Relaxed structures from a DFT study of RuO4 adsorbed on fluorinated wurtzite ZnO(10-10), with 11.9 F per nm²

They can include metastable forms and reference structures, such as a clean host or a free molecule. Learned potentials proposed many of the starting structures, and made any amorphous part.

A slab (F32O52RuZn64), relaxed in r2SCAN+rVV10 with the first 72 atoms held:
149
Lattice="12.9027 0 0 0 10.3924 0 0 0 30" pbc="T T F"
F 0.228 5.084 5
F 6.679 5.086 5.002
F 0.231 10.291 5
F 6.679 10.28 5.001
F 3.348 4.795 5.56
F 9.8 4.792 5.567
F 3.35 9.99 5.565
F 9.803 9.985 5.575
Zn 5.143 0.086 6.165
Zn 11.598 0.092 6.163
Zn 5.142 5.278 6.165
Zn 11.596 5.282 6.166
Zn 1.609 5.006 6.352
Zn 8.059 5.004 6.354
Zn 1.609 10.204 6.354
Zn 8.057 10.197 6.355
O 4.894 1.881 6.752
O 11.345 1.885 6.753
O 4.891 7.072 6.755
O 11.343 7.074 6.755
F 1.657 1.815 6.924
F 8.106 1.809 6.923
F 1.655 7.01 6.924
F 8.105 7.008 6.924
Zn 6.365 2.623 7.646
Zn 12.816 2.628 7.646
O 0.067 4.546 7.565
O 6.515 4.541 7.564
Zn 6.362 7.818 7.645
Zn 12.815 7.821 7.645
O 0.065 9.74 7.562
O 6.511 9.736 7.564
Zn 3.394 2.386 7.68
Zn 9.843 2.387 7.68
Zn 3.392 7.582 7.68
Zn 9.842 7.583 7.68
F 2.96 4.326 7.984
F 9.396 4.321 7.989
F 2.952 9.521 7.987
F 9.393 9.515 7.994
Zn 0.012 5.168 9.414
Zn 6.463 5.165 9.413
Zn 0.011 10.362 9.412
Zn 6.462 10.361 9.413
O 0.015 1.943 9.505
O 6.466 1.941 9.506
O 0.015 7.141 9.506
O 6.466 7.138 9.506
O 3.229 1.921 9.574
O 9.68 1.92 9.573
O 3.228 7.118 9.574
O 9.68 7.115 9.574
Zn 3.212 5.186 9.766
Zn 9.664 5.185 9.766
Zn 3.213 10.382 9.767
Zn 9.664 10.382 9.767
Zn 1.595 2.583 10.441
Zn 4.875 2.57 10.447
Zn 8.046 2.583 10.441
Zn 11.327 2.569 10.447
Zn 1.595 7.781 10.441
Zn 4.876 7.765 10.447
Zn 8.047 7.78 10.441
Zn 11.326 7.766 10.447
O 1.552 4.545 10.519
O 4.884 4.542 10.481
O 8.002 4.544 10.52
O 11.336 4.541 10.481
O 1.551 9.742 10.519
O 4.884 9.737 10.481
O 8.002 9.741 10.52
O 11.336 9.738 10.481
O 1.545 1.957 12.314
O 4.891 1.951 12.345
O 8.001 1.973 12.311
O 11.342 1.954 12.345
Zn 4.923 5.188 12.335
Zn 11.345 5.181 12.342
O 1.548 7.147 12.315
O 4.895 7.161 12.35
O 8.001 7.165 12.312
O 11.343 7.155 12.346
Zn 11.361 10.373 12.346
Zn 8.014 0.01 12.367
Zn 1.567 5.179 12.379
Zn 8.02 5.202 12.374
Zn 1.573 10.384 12.381
Zn 4.892 10.366 12.351
Zn 9.669 2.611 13.049
Zn 9.667 7.813 13.042
Zn 3.212 2.602 13.053
Zn 3.21 7.769 13.075
O 3.26 4.542 13.171
O 9.68 4.548 13.215
O 3.233 9.71 13.216
O 9.681 9.75 13.197
O 12.893 4.542 13.312
O 6.464 4.568 13.348
O 0.009 9.73 13.33
O 6.461 9.755 13.332
Zn 0.013 2.573 13.438
Zn 6.463 2.597 13.414
Zn 0.018 7.761 13.436
Zn 6.469 7.786 13.428
F 2.95 1.703 14.818
F 9.416 1.769 14.84
F 9.429 6.974 14.834
F 2.955 6.916 14.873
Zn 3.431 4.979 15.073
Zn 9.852 5.024 15.102
Zn 3.386 10.147 15.117
Zn 9.831 10.211 15.087
Zn 6.379 0.08 15.169
Zn 12.844 5.229 15.176
Zn 6.36 5.253 15.206
Zn 12.799 10.376 15.194
O 0.024 1.904 15.283
O 6.534 1.994 15.268
O 0.059 7.148 15.298
O 6.518 7.173 15.282
F 1.676 4.215 15.525
F 8.123 4.462 15.897
F 1.65 9.59 15.882
F 8.111 9.632 15.882
O 4.882 4.501 16.085
O 11.341 4.523 16.051
O 11.291 9.673 16.054
O 4.904 9.761 16.071
Zn 1.617 2.385 16.416
Zn 8.07 2.462 16.477
Zn 1.597 7.57 16.548
Zn 8.066 7.634 16.474
Zn 11.585 2.721 16.619
Zn 11.541 7.876 16.622
Zn 5.141 2.698 16.655
Zn 5.175 7.976 16.673
F 3.341 2.223 17.252
F 9.81 2.25 17.268
F 9.784 7.362 17.28
F 3.378 7.624 17.299
O 1.54 5.638 17.653
F 6.682 2.543 17.825
F 0.268 2.767 17.773
F 6.701 7.765 17.841
F 0.14 7.889 17.861
O 12.066 5.41 19.103
Ru 0.835 5.513 19.215
O 1.425 4.138 19.965
O 1.275 6.821 20.162

A slab (F32O52RuZn64), relaxed in r2SCAN+rVV10 with the first 72 atoms held:
149
Lattice="12.9027 0 0 0 10.3924 0 0 0 30" pbc="T T F"
F 0.228 5.084 5
F 6.679 5.086 5.002
F 0.231 10.291 5
F 6.679 10.28 5.001
F 3.348 4.795 5.56
F 9.8 4.792 5.567
F 3.35 9.99 5.565
F 9.803 9.985 5.575
Zn 5.143 0.086 6.165
Zn 11.598 0.092 6.163
Zn 5.142 5.278 6.165
Zn 11.596 5.282 6.166
Zn 1.609 5.006 6.352
Zn 8.059 5.004 6.354
Zn 1.609 10.204 6.354
Zn 8.057 10.197 6.355
O 4.894 1.881 6.752
O 11.345 1.885 6.753
O 4.891 7.072 6.755
O 11.343 7.074 6.755
F 1.657 1.815 6.924
F 8.106 1.809 6.923
F 1.655 7.01 6.924
F 8.105 7.008 6.924
Zn 6.365 2.623 7.646
Zn 12.816 2.628 7.646
O 0.067 4.546 7.565
O 6.515 4.541 7.564
Zn 6.362 7.818 7.645
Zn 12.815 7.821 7.645
O 0.065 9.74 7.562
O 6.511 9.736 7.564
Zn 3.394 2.386 7.68
Zn 9.843 2.387 7.68
Zn 3.392 7.582 7.68
Zn 9.842 7.583 7.68
F 2.96 4.326 7.984
F 9.396 4.321 7.989
F 2.952 9.521 7.987
F 9.393 9.515 7.994
Zn 0.012 5.168 9.414
Zn 6.463 5.165 9.413
Zn 0.011 10.362 9.412
Zn 6.462 10.361 9.413
O 0.015 1.943 9.505
O 6.466 1.941 9.506
O 0.015 7.141 9.506
O 6.466 7.138 9.506
O 3.229 1.921 9.574
O 9.68 1.92 9.573
O 3.228 7.118 9.574
O 9.68 7.115 9.574
Zn 3.212 5.186 9.766
Zn 9.664 5.185 9.766
Zn 3.213 10.382 9.767
Zn 9.664 10.382 9.767
Zn 1.595 2.583 10.441
Zn 4.875 2.57 10.447
Zn 8.046 2.583 10.441
Zn 11.327 2.569 10.447
Zn 1.595 7.781 10.441
Zn 4.876 7.765 10.447
Zn 8.047 7.78 10.441
Zn 11.326 7.766 10.447
O 1.552 4.545 10.519
O 4.884 4.542 10.481
O 8.002 4.544 10.52
O 11.336 4.541 10.481
O 1.551 9.742 10.519
O 4.884 9.737 10.481
O 8.002 9.741 10.52
O 11.336 9.738 10.481
O 1.55 1.974 12.311
O 4.891 1.955 12.345
O 7.997 1.957 12.315
O 11.343 1.952 12.345
Zn 4.894 5.182 12.341
Zn 11.375 5.189 12.335
O 8.001 7.147 12.316
O 1.55 7.165 12.312
O 4.892 7.156 12.346
O 11.347 7.162 12.349
Zn 4.91 10.374 12.345
Zn 1.564 0.011 12.366
Zn 1.569 5.202 12.374
Zn 8.019 5.179 12.379
Zn 8.025 10.384 12.382
Zn 11.344 10.367 12.352
Zn 3.219 2.611 13.049
Zn 3.217 7.814 13.041
Zn 9.664 2.604 13.053
Zn 9.662 7.77 13.075
O 3.229 4.548 13.215
O 9.712 4.543 13.171
O 9.685 9.71 13.217
O 3.23 9.751 13.197
O 6.441 4.543 13.312
O 0.014 4.569 13.348
O 6.461 9.731 13.33
O 0.011 9.756 13.331
Zn 0.012 2.599 13.414
Zn 6.465 2.574 13.438
Zn 0.019 7.787 13.428
Zn 6.47 7.762 13.435
F 9.403 1.703 14.817
F 2.967 1.769 14.84
F 2.977 6.975 14.833
F 9.409 6.918 14.874
Zn 3.403 5.025 15.102
Zn 9.883 4.979 15.074
Zn 9.84 10.148 15.117
Zn 3.382 10.212 15.087
Zn 12.832 0.082 15.168
Zn 6.393 5.231 15.176
Zn 12.812 5.255 15.206
Zn 6.349 10.378 15.193
O 6.476 1.905 15.284
O 0.085 1.996 15.267
O 0.068 7.175 15.282
O 6.513 7.15 15.297
F 8.128 4.213 15.517
F 1.673 4.463 15.896
F 1.661 9.634 15.881
F 8.103 9.592 15.881
O 4.891 4.526 16.053
O 11.335 4.502 16.084
O 4.842 9.674 16.055
O 11.358 9.764 16.07
Zn 8.07 2.385 16.414
Zn 1.621 2.464 16.476
Zn 1.617 7.636 16.473
Zn 8.051 7.573 16.548
Zn 5.138 2.724 16.62
Zn 5.094 7.878 16.624
Zn 11.595 2.699 16.654
Zn 11.628 7.979 16.673
F 9.795 2.225 17.251
F 3.362 2.252 17.268
F 3.335 7.365 17.279
F 9.832 7.631 17.3
O 8.004 5.638 17.64
F 0.233 2.544 17.824
F 6.724 2.77 17.774
F 0.253 7.768 17.84
F 6.596 7.885 17.863
O 5.653 5.385 19.128
Ru 7.324 5.501 19.212
O 7.939 4.13 19.949
O 7.768 6.813 20.154

A slab (F32O52RuZn64), relaxed in r2SCAN+rVV10 with the first 72 atoms held:
149
Lattice="12.9027 0 0 0 10.3924 0 0 0 30" pbc="T T F"
F 0.228 5.084 5
F 6.679 5.086 5.002
F 0.231 10.291 5
F 6.679 10.28 5.001
F 3.348 4.795 5.56
F 9.8 4.792 5.567
F 3.35 9.99 5.565
F 9.803 9.985 5.575
Zn 5.143 0.086 6.165
Zn 11.598 0.092 6.163
Zn 5.142 5.278 6.165
Zn 11.596 5.282 6.166
Zn 1.609 5.006 6.352
Zn 8.059 5.004 6.354
Zn 1.609 10.204 6.354
Zn 8.057 10.197 6.355
O 4.894 1.881 6.752
O 11.345 1.885 6.753
O 4.891 7.072 6.755
O 11.343 7.074 6.755
F 1.657 1.815 6.924
F 8.106 1.809 6.923
F 1.655 7.01 6.924
F 8.105 7.008 6.924
Zn 6.365 2.623 7.646
Zn 12.816 2.628 7.646
O 0.067 4.546 7.565
O 6.515 4.541 7.564
Zn 6.362 7.818 7.645
Zn 12.815 7.821 7.645
O 0.065 9.74 7.562
O 6.511 9.736 7.564
Zn 3.394 2.386 7.68
Zn 9.843 2.387 7.68
Zn 3.392 7.582 7.68
Zn 9.842 7.583 7.68
F 2.96 4.326 7.984
F 9.396 4.321 7.989
F 2.952 9.521 7.987
F 9.393 9.515 7.994
Zn 0.012 5.168 9.414
Zn 6.463 5.165 9.413
Zn 0.011 10.362 9.412
Zn 6.462 10.361 9.413
O 0.015 1.943 9.505
O 6.466 1.941 9.506
O 0.015 7.141 9.506
O 6.466 7.138 9.506
O 3.229 1.921 9.574
O 9.68 1.92 9.573
O 3.228 7.118 9.574
O 9.68 7.115 9.574
Zn 3.212 5.186 9.766
Zn 9.664 5.185 9.766
Zn 3.213 10.382 9.767
Zn 9.664 10.382 9.767
Zn 1.595 2.583 10.441
Zn 4.875 2.57 10.447
Zn 8.046 2.583 10.441
Zn 11.327 2.569 10.447
Zn 1.595 7.781 10.441
Zn 4.876 7.765 10.447
Zn 8.047 7.78 10.441
Zn 11.326 7.766 10.447
O 1.552 4.545 10.519
O 4.884 4.542 10.481
O 8.002 4.544 10.52
O 11.336 4.541 10.481
O 1.551 9.742 10.519
O 4.884 9.737 10.481
O 8.002 9.741 10.52
O 11.336 9.738 10.481
O 1.549 1.951 12.315
O 4.896 1.966 12.349
O 8.002 1.969 12.312
O 11.344 1.96 12.345
Zn 11.362 5.178 12.345
O 4.892 7.148 12.345
O 1.546 7.154 12.314
O 8.002 7.17 12.311
O 11.343 7.151 12.345
Zn 4.924 10.385 12.335
Zn 11.345 10.378 12.342
Zn 8.02 0.006 12.374
Zn 1.575 5.188 12.381
Zn 4.893 5.17 12.351
Zn 8.016 5.207 12.366
Zn 1.568 10.376 12.379
Zn 9.668 2.618 13.041
Zn 9.67 7.807 13.049
Zn 3.211 2.574 13.075
Zn 3.212 7.8 13.052
O 3.234 4.514 13.217
O 9.682 4.555 13.197
O 3.261 9.739 13.171
O 9.681 9.745 13.215
O 0.01 4.535 13.329
O 6.463 4.56 13.331
O 12.893 9.739 13.312
O 6.465 9.766 13.349
Zn 0.019 2.566 13.435
Zn 6.47 2.591 13.428
Zn 0.013 7.77 13.438
Zn 6.464 7.795 13.414
F 9.43 1.779 14.834
F 2.952 6.9 14.817
F 9.419 6.965 14.84
F 2.958 1.722 14.874
Zn 3.389 4.952 15.117
Zn 9.835 5.016 15.087
Zn 3.433 10.175 15.073
Zn 9.854 10.222 15.102
Zn 12.846 0.034 15.175
Zn 6.361 0.059 15.207
Zn 12.801 5.181 15.193
Zn 6.382 5.279 15.168
O 0.063 1.954 15.297
O 6.52 1.979 15.282
O 0.025 7.102 15.284
O 6.538 7.193 15.267
F 1.677 9.41 15.519
F 1.652 4.396 15.881
F 8.114 4.438 15.881
F 8.125 9.66 15.897
O 11.294 4.477 16.054
O 4.908 4.57 16.071
O 4.884 9.698 16.084
O 11.343 9.723 16.052
Zn 1.619 7.582 16.415
Zn 1.601 2.377 16.547
Zn 8.07 2.44 16.473
Zn 8.073 7.661 16.477
Zn 11.546 2.681 16.624
Zn 11.589 7.921 16.62
Zn 5.179 2.785 16.673
Zn 5.144 7.895 16.655
F 9.787 2.168 17.279
F 3.382 2.438 17.299
F 3.343 7.421 17.251
F 9.813 7.45 17.268
O 1.558 0.442 17.644
F 6.706 2.573 17.84
F 6.685 7.741 17.825
F 0.273 7.967 17.773
F 0.146 2.688 17.862
O 12.097 0.198 19.114
Ru 0.866 0.309 19.211
O 1.471 9.328 19.953
O 1.307 1.619 20.156
